Relaxed structures: Im-3m Ta(110) on F-43m LiAlSi(110)

6 cells of Ta(110) on 2 of LiAlSi(110), with [1-1-1] along [001]; the film is strained by +3.6% and +3.6% in the plane and −3.9% along its normal. The learned potential PET-MAD placed the film on the substrate, for up to three pairs of terminations. DFT then relaxed up to 6 Å on each side of the interface, with the rest of the substrate held and the rest of the film rigid, and the same atoms of each slab alone.

The interface (Al22Li22Si22Ta30), relaxed in r2SCAN+rVV10:
96
Lattice="0 5.9088 0 -8.3562 0 0 0 0 46.08" pbc="T T F"
Li -8.354 0.161 6.929
Li -4.176 0.161 6.929
Si -6.266 4.47 7.18
Si -2.087 4.47 7.18
Al -8.355 3.345 7.717
Al -4.177 3.345 7.717
Si -8.353 1.431 9.316
Si -4.175 1.431 9.316
Al -6.263 5.857 9.285
Al -2.085 5.857 9.285
Li -6.266 2.922 9.382
Li -2.088 2.922 9.382
Li -8.355 0.005 11.418
Li -4.177 0.005 11.418
Al -8.354 2.965 11.408
Al -4.176 2.965 11.408
Si -6.265 4.444 11.433
Si -2.087 4.444 11.433
Al -6.267 0 13.494
Al -2.089 0 13.494
Si -4.178 1.477 13.494
Si 0 1.477 13.494
Li -6.267 2.954 13.494
Li -2.089 2.954 13.494
Li -4.178 0 15.583
Li 0 0 15.583
Al -4.178 2.954 15.583
Al 0 2.954 15.583
Si -6.267 4.432 15.583
Si -2.089 4.432 15.583
Al -6.267 0 17.672
Al -2.089 0 17.672
Si -4.178 1.477 17.672
Si 0 1.477 17.672
Li -6.267 2.954 17.672
Li -2.089 2.954 17.672
Li -4.178 0 19.761
Li 0 0 19.761
Al -4.178 2.954 19.761
Al 0 2.954 19.761
Si -6.267 4.432 19.761
Si -2.089 4.432 19.761
Al -6.267 0 21.85
Al -2.089 0 21.85
Si -4.178 1.477 21.85
Si 0 1.477 21.85
Li -6.267 2.954 21.85
Li -2.089 2.954 21.85
Al -4.168 2.933 23.936
Si -6.279 4.418 23.926
Si -2.065 4.424 23.929
Li -4.175 5.852 23.889
Li -8.345 0.041 23.953
Al 0 2.967 23.961
Al -6.339 0.065 25.953
Si -4.145 1.344 25.959
Li -6.091 3.083 26.038
Al -2.014 5.824 26.03
Si -8.309 1.59 26.097
Li -2.168 3.016 26.094
Li -4.357 5.052 27.885
Li -1.611 1.35 28.16
Al -4.437 2.047 28.295
Al -7.352 2.588 28.317
Si -1.899 4.479 28.307
Si -6.865 5.18 28.288
Ta -0.202 4.795 30.244
Ta -3.002 0.061 30.32
Ta -5.845 0.781 30.258
Ta -2.949 2.981 30.287
Ta -5.753 3.744 30.266
Ta -0.273 1.811 30.586
Ta -4.401 1.867 32.511
Ta -1.591 3.835 32.543
Ta -4.39 4.827 32.518
Ta -7.18 5.795 32.525
Ta -1.645 0.857 32.609
Ta -7.143 2.848 32.572
Ta -5.787 0.874 34.788
Ta -0.216 1.859 34.788
Ta -3.002 2.844 34.788
Ta -5.787 3.829 34.788
Ta -0.216 4.813 34.788
Ta -3.002 5.798 34.788
Ta -1.609 0.874 37.079
Ta -4.395 1.859 37.079
Ta -7.18 2.844 37.079
Ta -1.609 3.829 37.079
Ta -4.395 4.813 37.079
Ta -7.18 5.798 37.079
Ta -5.788 0.871 39.184
Ta -0.217 1.856 39.184
Ta -3.002 2.841 39.184
Ta -5.788 3.826 39.184
Ta -0.217 4.811 39.184
Ta -3.002 5.795 39.184

The strained slab of Im-3m Ta(110) alone (Ta30), relaxed in r2SCAN+rVV10:
30
Lattice="0 5.9088 0 -8.3562 0 0 0 0 22.4" pbc="T T F"
Ta -5.767 0.881 6.835
Ta -0.197 1.866 6.835
Ta -2.982 2.851 6.835
Ta -5.768 3.836 6.835
Ta -0.197 4.821 6.835
Ta -2.981 5.806 6.835
Ta -1.589 0.882 8.954
Ta -4.375 1.866 8.954
Ta -7.16 2.851 8.954
Ta -1.589 3.836 8.954
Ta -4.375 4.821 8.954
Ta -7.16 5.806 8.954
Ta -5.767 0.882 11.198
Ta -0.197 1.867 11.198
Ta -2.982 2.851 11.198
Ta -5.767 3.836 11.198
Ta -0.197 4.821 11.198
Ta -2.982 5.806 11.198
Ta -1.59 0.882 13.488
Ta -4.375 1.867 13.488
Ta -7.161 2.852 13.488
Ta -1.59 3.836 13.488
Ta -4.375 4.821 13.488
Ta -7.161 5.806 13.488
Ta -5.768 0.879 15.593
Ta -0.197 1.864 15.593
Ta -2.983 2.849 15.593
Ta -5.768 3.833 15.593
Ta -0.197 4.818 15.593
Ta -2.983 5.803 15.593
